Relaxed structures: P4/nmm BiOI(001) on Imma SiB3(010)

6 cells of BiOI(001) on 2 of SiB3(010), with [100] along [100]; the film is strained by +4.5% and +3.5% in the plane and −4.0% along its normal. The learned potential PET-MAD placed the film on the substrate, for up to three pairs of terminations. DFT then relaxed up to 6 Å on each side of the interface, with the rest of the substrate held and the rest of the film rigid, and the same atoms of each slab alone.

The interface (192 B, 24 Bi, 24 I, 24 O and 64 Si atoms), relaxed in r2SCAN+rVV10:
328
Lattice="0 8.3524 0 -12.3993 0 0 0 0 56" pbc="T T F"
Si -6.38 2.188 6.802
Si -0.181 2.188 6.802
Si -8.672 2.213 7.207
Si -2.472 2.213 7.207
Si -6.202 0.407 8.198
Si -0.002 0.407 8.198
Si -9.319 4.143 8.156
Si -3.119 4.143 8.156
B -9.257 0.926 8.691
B -3.057 0.926 8.691
B -6.242 3.218 8.686
B -0.043 3.218 8.686
B -9.27 7.538 8.822
B -3.07 7.538 8.822
B -6.247 4.951 8.855
B -0.047 4.951 8.855
B -10.704 0.028 9.161
B -4.505 0.028 9.161
B -11.004 4.169 9.166
B -4.804 4.169 9.166
B -7.66 4.168 9.269
B -1.46 4.168 9.269
B -7.855 8.35 9.266
B -1.655 8.35 9.266
B -10.263 1.465 10.11
B -4.063 1.465 10.11
B -11.429 2.712 10.108
B -5.229 2.712 10.108
B -11.456 5.649 10.079
B -7.161 5.648 10.143
B -5.256 5.649 10.079
B -0.961 5.648 10.143
B -10.282 6.888 10.068
B -8.34 6.876 10.135
B -4.083 6.888 10.068
B -2.141 6.876 10.135
B -8.329 1.456 10.172
B -2.129 1.456 10.172
B -7.17 2.706 10.187
B -0.97 2.706 10.187
B -10.971 4.192 10.985
B -4.771 4.192 10.985
B -10.735 8.346 10.979
B -4.536 8.346 10.979
B -7.587 4.184 11.074
B -1.388 4.184 11.074
B -7.924 8.328 11.068
B -1.724 8.328 11.068
B -9.332 0.897 11.532
B -3.132 0.897 11.532
B -12.37 3.274 11.532
B -6.17 3.274 11.532
B -12.374 5.107 11.534
B -6.175 5.107 11.534
B -9.339 7.417 11.522
B -3.14 7.417 11.522
Si -9.285 4.177 12.065
Si -3.085 4.177 12.065
Si -6.223 8.349 12.061
Si -0.023 8.349 12.061
Si -9.693 1.936 13.247
Si -3.494 1.936 13.247
Si -12.005 2.24 13.247
Si -5.806 2.24 13.247
Si -12.005 6.112 13.247
Si -5.806 6.112 13.247
Si -9.693 6.417 13.247
Si -3.494 6.417 13.247
Si -6.215 0 14.444
Si -0.016 0 14.444
Si -9.284 4.176 14.444
Si -3.084 4.176 14.444
B -9.315 0.926 14.969
B -3.116 0.926 14.969
B -12.383 3.25 14.969
B -6.184 3.25 14.969
B -12.383 5.103 14.969
B -6.184 5.103 14.969
B -9.315 7.426 14.969
B -3.116 7.426 14.969
B -7.912 0 15.449
B -1.712 0 15.449
B -7.587 4.176 15.449
B -1.388 4.176 15.449
B -10.718 0 15.514
B -4.519 0 15.514
B -10.98 4.176 15.514
B -4.781 4.176 15.514
B -10.262 1.463 16.403
B -8.337 1.463 16.363
B -4.062 1.463 16.403
B -2.137 1.463 16.363
B -11.437 2.713 16.403
B -7.162 2.713 16.363
B -5.237 2.713 16.403
B -0.963 2.713 16.363
B -11.437 5.639 16.403
B -7.162 5.639 16.363
B -5.237 5.639 16.403
B -0.963 5.639 16.363
B -10.262 6.89 16.403
B -8.337 6.89 16.363
B -4.062 6.89 16.403
B -2.137 6.89 16.363
B -10.687 0 17.317
B -7.881 0 17.252
B -4.488 0 17.317
B -1.681 0 17.252
B -11.011 4.176 17.317
B -7.619 4.176 17.252
B -4.812 4.176 17.317
B -1.419 4.176 17.252
B -9.284 0.926 17.797
B -3.084 0.926 17.797
B -6.215 3.25 17.797
B -0.016 3.25 17.797
B -6.215 5.103 17.797
B -0.016 5.103 17.797
B -9.284 7.426 17.797
B -3.084 7.426 17.797
Si -12.383 0 18.323
Si -6.184 0 18.323
Si -9.315 4.176 18.323
Si -3.116 4.176 18.323
Si -8.905 1.936 19.518
Si -2.706 1.936 19.518
Si -6.594 2.24 19.518
Si -0.394 2.24 19.518
Si -6.594 6.112 19.518
Si -0.394 6.112 19.518
Si -8.905 6.417 19.518
Si -2.706 6.417 19.518
Si -12.383 0 20.715
Si -6.184 0 20.715
Si -9.315 4.176 20.715
Si -3.116 4.176 20.715
B -9.284 0.926 21.24
B -3.084 0.926 21.24
B -6.215 3.25 21.24
B -0.016 3.25 21.24
B -6.215 5.103 21.24
B -0.016 5.103 21.24
B -9.284 7.426 21.24
B -3.084 7.426 21.24
B -10.687 0 21.72
B -4.488 0 21.72
B -11.011 4.176 21.72
B -4.812 4.176 21.72
B -7.881 0 21.785
B -1.681 0 21.785
B -7.619 4.176 21.785
B -1.419 4.176 21.785
B -10.262 1.463 22.634
B -4.062 1.463 22.634
B -11.437 2.713 22.634
B -5.237 2.713 22.634
B -11.437 5.639 22.634
B -5.237 5.639 22.634
B -10.262 6.89 22.634
B -4.062 6.89 22.634
B -8.337 1.463 22.674
B -2.137 1.463 22.674
B -7.162 2.713 22.674
B -0.963 2.713 22.674
B -7.162 5.639 22.674
B -0.963 5.639 22.674
B -8.337 6.89 22.674
B -2.137 6.89 22.674
B -10.718 0 23.523
B -4.519 0 23.523
B -10.98 4.176 23.523
B -4.781 4.176 23.523
B -7.912 0 23.588
B -1.712 0 23.588
B -7.587 4.176 23.588
B -1.388 4.176 23.588
B -9.315 0.926 24.068
B -3.116 0.926 24.068
B -12.383 3.25 24.068
B -6.184 3.25 24.068
B -12.383 5.103 24.068
B -6.184 5.103 24.068
B -9.315 7.426 24.068
B -3.116 7.426 24.068
Si -6.215 0 24.594
Si -0.016 0 24.594
Si -9.284 4.176 24.594
Si -3.084 4.176 24.594
Si -9.693 1.936 25.79
Si -3.494 1.936 25.79
Si -12.005 2.24 25.79
Si -5.806 2.24 25.79
Si -12.005 6.112 25.79
Si -5.806 6.112 25.79
Si -9.693 6.417 25.79
Si -3.494 6.417 25.79
Si -9.28 4.223 26.995
Si -3.078 4.218 26.994
Si -6.22 8.303 26.997
Si -0.028 8.311 26.989
B -9.314 0.869 27.453
B -3.116 0.864 27.457
B -12.387 3.309 27.452
B -6.189 3.307 27.458
B -12.383 5.149 27.556
B -6.177 5.15 27.57
B -9.323 7.38 27.564
B -3.121 7.376 27.564
B -10.982 4.202 28.041
B -7.586 4.208 28.007
B -4.779 4.191 28.047
B -1.385 4.205 27.999
B -10.725 8.34 28.034
B -7.916 8.324 28.004
B -1.718 8.32 28.003
B -4.52 8.322 28.052
B -10.261 1.485 28.826
B -8.351 1.484 28.792
B -4.053 1.471 28.836
B -2.146 1.479 28.798
B -11.449 2.703 28.83
B -7.158 2.693 28.796
B -5.245 2.689 28.831
B -0.953 2.695 28.795
B -11.422 5.61 29.029
B -7.156 5.606 29.028
B -5.207 5.597 29.048
B -0.963 5.611 29.008
B -10.303 6.932 29.026
B -8.342 6.923 29.023
B -4.079 6.914 29.045
B -2.139 6.914 29.012
B -10.733 0.129 29.847
B -7.898 0.13 29.819
B -1.691 0.115 29.817
B -7.609 4.049 29.822
B -1.409 4.058 29.811
B -4.506 0.114 29.872
B -4.777 4.039 29.86
B -10.99 4.063 29.859
B -9.301 1.107 30.247
B -3.083 1.111 30.261
B -6.208 3.051 30.261
B -0.014 3.072 30.255
B -6.163 4.939 30.439
B -12.383 4.988 30.419
B -3.11 7.54 30.433
B -9.347 7.58 30.415
Si -6.203 0.638 30.802
Si -0.017 0.6 30.821
Si -9.307 3.553 30.818
Si -3.082 3.572 30.815
Si -8.863 5.925 31.51
Si -6.598 6.58 31.62
Si -2.682 5.931 31.707
Si -0.377 6.58 31.701
I -11.674 6.106 34.267
I -11.596 1.96 34.391
I -7.484 1.972 34.389
I -3.361 2.015 34.398
I -3.378 6.273 34.367
I -7.41 6.139 34.472
Bi -9.555 4.048 36.184
Bi -5.422 4.021 36.199
Bi -1.281 4.039 36.188
Bi -9.561 8.316 36.192
Bi -5.43 8.277 36.192
Bi -1.287 8.276 36.186
O -9.555 1.976 37.319
O -5.426 1.998 37.336
O -1.279 1.993 37.324
O -11.619 4.068 37.322
O -7.492 4.056 37.334
O -3.346 4.084 37.322
O -9.573 6.15 37.288
O -5.401 6.168 37.317
O -1.278 6.165 37.293
O -11.612 8.248 37.321
O -7.5 8.262 37.335
O -3.341 8.259 37.331
Bi -11.622 1.985 38.476
Bi -7.489 1.985 38.476
Bi -3.355 1.985 38.476
Bi -11.622 6.162 38.476
Bi -7.489 6.162 38.476
Bi -3.355 6.162 38.476
I -9.553 4.075 40.247
I -5.42 4.075 40.247
I -1.287 4.075 40.247
I -9.553 8.251 40.247
I -5.42 8.251 40.247
I -1.287 8.251 40.247
I -11.618 1.988 43.256
I -7.485 1.988 43.256
I -3.352 1.988 43.256
I -11.618 6.164 43.256
I -7.485 6.164 43.256
I -3.352 6.164 43.256
Bi -9.555 4.074 45.028
Bi -5.422 4.074 45.028
Bi -1.289 4.074 45.028
Bi -9.555 8.251 45.028
Bi -5.422 8.251 45.028
Bi -1.289 8.251 45.028
O -9.549 1.984 46.172
O -5.416 1.984 46.172
O -1.283 1.984 46.172
O -11.619 4.077 46.184
O -7.486 4.077 46.184
O -3.353 4.077 46.184
O -9.549 6.16 46.172
O -5.416 6.16 46.172
O -1.283 6.16 46.172
O -11.619 8.253 46.184
O -7.486 8.253 46.184
O -3.353 8.253 46.184
Bi -11.629 1.982 47.325
Bi -7.496 1.982 47.325
Bi -3.363 1.982 47.325
Bi -11.629 6.158 47.325
Bi -7.496 6.158 47.325
Bi -3.363 6.158 47.325
I -9.541 4.082 49.112
I -5.408 4.082 49.112
I -1.275 4.082 49.112
I -9.541 8.258 49.112
I -5.408 8.258 49.112
I -1.275 8.258 49.112

The slab of Imma SiB3(010) alone (192 B and 64 Si atoms), relaxed in r2SCAN+rVV10:
256
Lattice="0 8.3524 0 -12.3993 0 0 0 0 38.4" pbc="T T F"
Si -6.38 2.188 6.692
Si -0.181 2.188 6.692
Si -8.672 2.213 7.097
Si -2.472 2.213 7.097
Si -9.319 4.143 8.046
Si -3.119 4.143 8.046
Si -6.202 0.407 8.088
Si -0.002 0.407 8.088
B -9.257 0.926 8.581
B -3.057 0.926 8.581
B -6.242 3.218 8.576
B -0.043 3.218 8.576
B -6.247 4.951 8.745
B -0.047 4.951 8.745
B -9.27 7.538 8.712
B -3.07 7.538 8.712
B -10.704 0.028 9.051
B -4.505 0.028 9.051
B -11.004 4.169 9.056
B -4.804 4.169 9.056
B -7.66 4.168 9.159
B -1.46 4.168 9.159
B -7.855 8.35 9.156
B -1.655 8.35 9.156
B -10.263 1.465 10
B -4.063 1.465 10
B -11.429 2.712 9.998
B -5.229 2.712 9.998
B -11.456 5.649 9.969
B -7.161 5.648 10.033
B -5.256 5.649 9.969
B -0.961 5.648 10.033
B -10.282 6.888 9.958
B -8.34 6.876 10.025
B -4.083 6.888 9.958
B -2.141 6.876 10.025
B -8.329 1.456 10.062
B -2.129 1.456 10.062
B -7.17 2.706 10.077
B -0.97 2.706 10.077
B -10.971 4.192 10.875
B -4.771 4.192 10.875
B -10.735 8.346 10.868
B -4.536 8.346 10.868
B -7.587 4.184 10.964
B -1.388 4.184 10.964
B -7.924 8.328 10.958
B -1.724 8.328 10.958
B -9.332 0.897 11.422
B -3.132 0.897 11.422
B -12.37 3.274 11.423
B -6.17 3.274 11.423
B -12.374 5.107 11.424
B -6.175 5.107 11.424
B -9.339 7.417 11.412
B -3.14 7.417 11.412
Si -9.285 4.177 11.955
Si -3.085 4.177 11.955
Si -6.223 8.349 11.951
Si -0.023 8.349 11.951
Si -9.693 1.936 13.137
Si -3.494 1.936 13.137
Si -12.005 2.24 13.137
Si -5.806 2.24 13.137
Si -12.005 6.112 13.137
Si -5.806 6.112 13.137
Si -9.693 6.417 13.137
Si -3.494 6.417 13.137
Si -6.215 0 14.334
Si -0.016 0 14.334
Si -9.284 4.176 14.334
Si -3.084 4.176 14.334
B -9.315 0.926 14.859
B -3.116 0.926 14.859
B -12.383 3.25 14.859
B -6.184 3.25 14.859
B -12.383 5.103 14.859
B -6.184 5.103 14.859
B -9.315 7.426 14.859
B -3.116 7.426 14.859
B -7.912 0 15.339
B -1.712 0 15.339
B -7.587 4.176 15.339
B -1.388 4.176 15.339
B -10.718 0 15.404
B -4.519 0 15.404
B -10.98 4.176 15.404
B -4.781 4.176 15.404
B -10.262 1.463 16.293
B -8.337 1.463 16.253
B -4.062 1.463 16.293
B -2.137 1.463 16.253
B -11.437 2.713 16.293
B -7.162 2.713 16.253
B -5.237 2.713 16.293
B -0.963 2.713 16.253
B -11.437 5.639 16.293
B -7.162 5.639 16.253
B -5.237 5.639 16.293
B -0.963 5.639 16.253
B -10.262 6.89 16.293
B -8.337 6.89 16.253
B -4.062 6.89 16.293
B -2.137 6.89 16.253
B -7.881 0 17.142
B -1.681 0 17.142
B -7.619 4.176 17.142
B -1.419 4.176 17.142
B -10.687 0 17.207
B -4.488 0 17.207
B -11.011 4.176 17.207
B -4.812 4.176 17.207
B -9.284 0.926 17.687
B -3.084 0.926 17.687
B -6.215 3.25 17.687
B -0.016 3.25 17.687
B -6.215 5.103 17.687
B -0.016 5.103 17.687
B -9.284 7.426 17.687
B -3.084 7.426 17.687
Si -12.383 0 18.212
Si -6.184 0 18.212
Si -9.315 4.176 18.212
Si -3.116 4.176 18.212
Si -8.905 1.936 19.409
Si -2.706 1.936 19.409
Si -6.594 2.24 19.409
Si -0.394 2.24 19.409
Si -6.594 6.112 19.409
Si -0.394 6.112 19.409
Si -8.905 6.417 19.409
Si -2.706 6.417 19.409
Si -12.383 0 20.605
Si -6.184 0 20.605
Si -9.315 4.176 20.605
Si -3.116 4.176 20.605
B -9.284 0.926 21.13
B -3.084 0.926 21.13
B -6.215 3.25 21.13
B -0.016 3.25 21.13
B -6.215 5.103 21.13
B -0.016 5.103 21.13
B -9.284 7.426 21.13
B -3.084 7.426 21.13
B -10.687 0 21.61
B -4.488 0 21.61
B -11.011 4.176 21.61
B -4.812 4.176 21.61
B -7.881 0 21.675
B -1.681 0 21.675
B -7.619 4.176 21.675
B -1.419 4.176 21.675
B -10.262 1.463 22.524
B -4.062 1.463 22.524
B -11.437 2.713 22.524
B -5.237 2.713 22.524
B -11.437 5.639 22.524
B -5.237 5.639 22.524
B -10.262 6.89 22.524
B -4.062 6.89 22.524
B -8.337 1.463 22.564
B -2.137 1.463 22.564
B -7.162 2.713 22.564
B -0.963 2.713 22.564
B -7.162 5.639 22.564
B -0.963 5.639 22.564
B -8.337 6.89 22.564
B -2.137 6.89 22.564
B -10.718 0 23.413
B -4.519 0 23.413
B -10.98 4.176 23.413
B -4.781 4.176 23.413
B -7.912 0 23.478
B -1.712 0 23.478
B -7.587 4.176 23.478
B -1.388 4.176 23.478
B -9.315 0.926 23.958
B -3.116 0.926 23.958
B -12.383 3.25 23.958
B -6.184 3.25 23.958
B -12.383 5.103 23.958
B -6.184 5.103 23.958
B -9.315 7.426 23.958
B -3.116 7.426 23.958
Si -6.215 0 24.484
Si -0.016 0 24.484
Si -9.284 4.176 24.484
Si -3.084 4.176 24.484
Si -9.693 1.936 25.68
Si -3.494 1.936 25.68
Si -12.005 2.24 25.68
Si -5.806 2.24 25.68
Si -12.005 6.112 25.68
Si -5.806 6.112 25.68
Si -9.693 6.417 25.68
Si -3.494 6.417 25.68
Si -9.28 4.214 26.88
Si -3.081 4.214 26.879
Si -6.218 8.315 26.88
Si -0.019 8.315 26.879
B -9.308 0.875 27.354
B -3.107 0.875 27.354
B -12.39 3.301 27.354
B -6.191 3.301 27.354
B -12.38 5.14 27.446
B -6.18 5.14 27.447
B -9.319 7.389 27.447
B -3.119 7.389 27.447
B -10.979 4.193 27.937
B -7.591 4.203 27.898
B -4.779 4.192 27.937
B -1.391 4.202 27.896
B -10.72 8.336 27.937
B -7.908 8.326 27.897
B -4.519 8.337 27.937
B -1.708 8.326 27.897
B -10.253 1.476 28.738
B -8.34 1.478 28.703
B -4.052 1.476 28.737
B -2.139 1.478 28.703
B -11.446 2.701 28.738
B -7.161 2.698 28.703
B -5.246 2.7 28.737
B -0.96 2.699 28.703
B -11.412 5.607 28.915
B -7.16 5.613 28.892
B -5.211 5.606 28.916
B -0.963 5.613 28.89
B -10.288 6.922 28.915
B -8.337 6.916 28.89
B -4.088 6.923 28.917
B -2.138 6.916 28.891
B -7.887 0.102 29.722
B -1.689 0.103 29.723
B -7.61 4.073 29.724
B -1.413 4.074 29.722
B -10.713 0.112 29.758
B -4.512 0.115 29.758
B -10.987 4.065 29.758
B -4.787 4.062 29.758
B -9.285 1.095 30.157
B -3.086 1.101 30.159
B -6.213 3.075 30.158
B -0.015 3.08 30.157
B -12.375 5 30.309
B -6.172 5 30.312
B -9.325 7.53 30.31
B -3.126 7.529 30.312
Si -12.391 0.644 30.716
Si -6.191 0.646 30.711
Si -9.308 3.54 30.717
Si -3.108 3.526 30.711
Si -8.876 5.899 31.495
Si -2.693 5.898 31.502
Si -6.61 6.628 31.503
Si -0.428 6.634 31.491

The strained slab of P4/nmm BiOI(001) alone (24 Bi, 24 I and 24 O atoms), relaxed in r2SCAN+rVV10:
72
Lattice="0 8.3524 0 -12.3993 0 0 0 0 28" pbc="T T F"
I -11.647 2.07 6.638
I -7.511 2.074 6.633
I -3.38 2.074 6.638
I -7.513 6.246 6.639
I -11.65 6.25 6.636
I -3.38 6.251 6.634
Bi -9.593 4.01 8.431
Bi -5.461 4.016 8.431
Bi -1.329 4.011 8.43
Bi -9.596 8.187 8.431
Bi -5.465 8.191 8.43
Bi -1.332 8.188 8.431
O -9.586 2.009 9.575
O -5.454 2.013 9.577
O -1.321 2.012 9.575
O -11.652 4.075 9.585
O -7.521 4.073 9.583
O -3.388 4.074 9.584
O -9.586 6.187 9.575
O -5.455 6.189 9.577
O -1.321 6.187 9.576
O -11.652 8.25 9.585
O -7.519 8.25 9.588
O -3.385 8.25 9.586
Bi -11.655 1.984 10.731
Bi -7.521 1.984 10.731
Bi -3.388 1.984 10.731
Bi -11.655 6.16 10.731
Bi -7.521 6.16 10.731
Bi -3.388 6.16 10.731
I -9.586 4.073 12.502
I -5.453 4.073 12.502
I -1.32 4.073 12.502
I -9.586 8.25 12.502
I -5.453 8.25 12.502
I -1.32 8.25 12.502
I -11.651 1.986 15.511
I -7.518 1.986 15.511
I -3.385 1.986 15.511
I -11.651 6.162 15.511
I -7.518 6.162 15.511
I -3.385 6.162 15.511
Bi -9.588 4.072 17.283
Bi -5.455 4.072 17.283
Bi -1.322 4.072 17.283
Bi -9.588 8.249 17.283
Bi -5.455 8.249 17.283
Bi -1.322 8.249 17.283
O -9.582 1.982 18.427
O -5.449 1.982 18.427
O -1.316 1.982 18.427
O -11.652 4.075 18.439
O -7.519 4.075 18.439
O -3.386 4.075 18.439
O -9.582 6.158 18.427
O -5.449 6.158 18.427
O -1.316 6.158 18.427
O -11.652 8.252 18.439
O -7.519 8.252 18.439
O -3.386 8.252 18.439
Bi -11.662 1.98 19.58
Bi -7.529 1.98 19.58
Bi -3.396 1.98 19.58
Bi -11.662 6.156 19.58
Bi -7.529 6.156 19.58
Bi -3.396 6.156 19.58
I -9.574 4.08 21.367
I -5.441 4.08 21.367
I -1.308 4.08 21.367
I -9.574 8.257 21.367
I -5.441 8.257 21.367
I -1.308 8.257 21.367
